Relaxed crystal structures

Mg8ZnN6 (P63/mcm), relaxed in HSE06:
{"group": "P6_3/mcm", "cell": {"a": 5.941, "c": 12.151}, "sites": [["Mg", "4c", "1/3", "2/3", 0.25], ["Mg", "12k", 0.3293, 0, 0.0796], ["Zn", "2a", 0, 0, 0.25], ["N", "2b", 0, 0, 0], ["N", "4d", "1/3", "2/3", 0], ["N", "6g", 0.3309, 0, 0.25]]}

BaZn2As2 (Pnma), relaxed in HSE06:
{"group": "Pnma", "cell": {"a": 10.077, "b": 4.26, "c": 10.905}, "sites": [["Ba", "4c", 0.2477, 0.25, 0.3258], ["Zn", "4c", 0.0487, 0.25, 0.6159], ["Zn", "4c", 0.0977, 0.25, 0.0501], ["As", "4c", 0.3486, 0.25, 0.0388], ["As", "4c", 0.4789, 0.25, 0.6607]]}

K2ZnTe2 (Ibam), relaxed in HSE06:
{"group": "Ibam", "cell": {"a": 7.342, "b": 14.12, "c": 6.992}, "sites": [["K", "8j", 0.1819, 0.3589, 0], ["Zn", "4a", 0, 0, 0.25], ["Te", "8j", 0.193, 0.1063, 0]]}

CsLiZnS2 (I-4m2), relaxed in HSE06:
{"group": "I-4m2", "cell": {"a": 4.064, "c": 14.188}, "sites": [["Cs", "2a", 0, 0, 0], ["Li", "2c", 0, 0.5, 0.25], ["Zn", "2d", 0, 0.5, 0.75], ["S", "4e", 0, 0, 0.341]]}

Na2ZnS2 (Ibam), relaxed in HSE06:
{"group": "Ibam", "cell": {"a": 6.445, "b": 11.091, "c": 5.952}, "sites": [["Na", "8j", 0.1483, 0.3575, 0], ["Zn", "4a", 0, 0, 0.25], ["S", "8j", 0.2132, 0.1105, 0]]}

K2ZnO2 (Ibam), relaxed in HSE06:
{"group": "Ibam", "cell": {"a": 5.998, "b": 10.43, "c": 5.417}, "sites": [["K", "8j", 0.1362, 0.3474, 0], ["Zn", "4a", 0, 0, 0.25], ["O", "8j", 0.1841, 0.0954, 0]]}

Na2ZnO2 (P21/c), relaxed in HSE06:
{"group": "P2_1/c", "cell": {"a": 7.735, "b": 5.965, "c": 5.698, "beta": 94.74}, "sites": [["Na", "4e", 0.0257, 0.2427, 0.0078], ["Na", "4e", 0.3246, 0.6463, 0.9305], ["Zn", "4e", 0.3661, 0.1066, 0.8558], ["O", "4e", 0.1499, 0.5334, 0.2523], ["O", "4e", 0.4382, 0.1214, 0.1996]]}

KLiZnO2 (C2/m), relaxed in HSE06:
{"group": "C2/m", "cell": {"a": 10.792, "b": 3.342, "c": 8.236, "beta": 119.91}, "sites": [["K", "4i", 0.1635, 0, 0.1316], ["Li", "4i", 0.3401, 0, 0.5536], ["Zn", "4i", 0.043, 0, 0.6816], ["O", "4i", 0.1611, 0, 0.5609], ["O", "4i", 0.4623, 0, 0.1959]]}
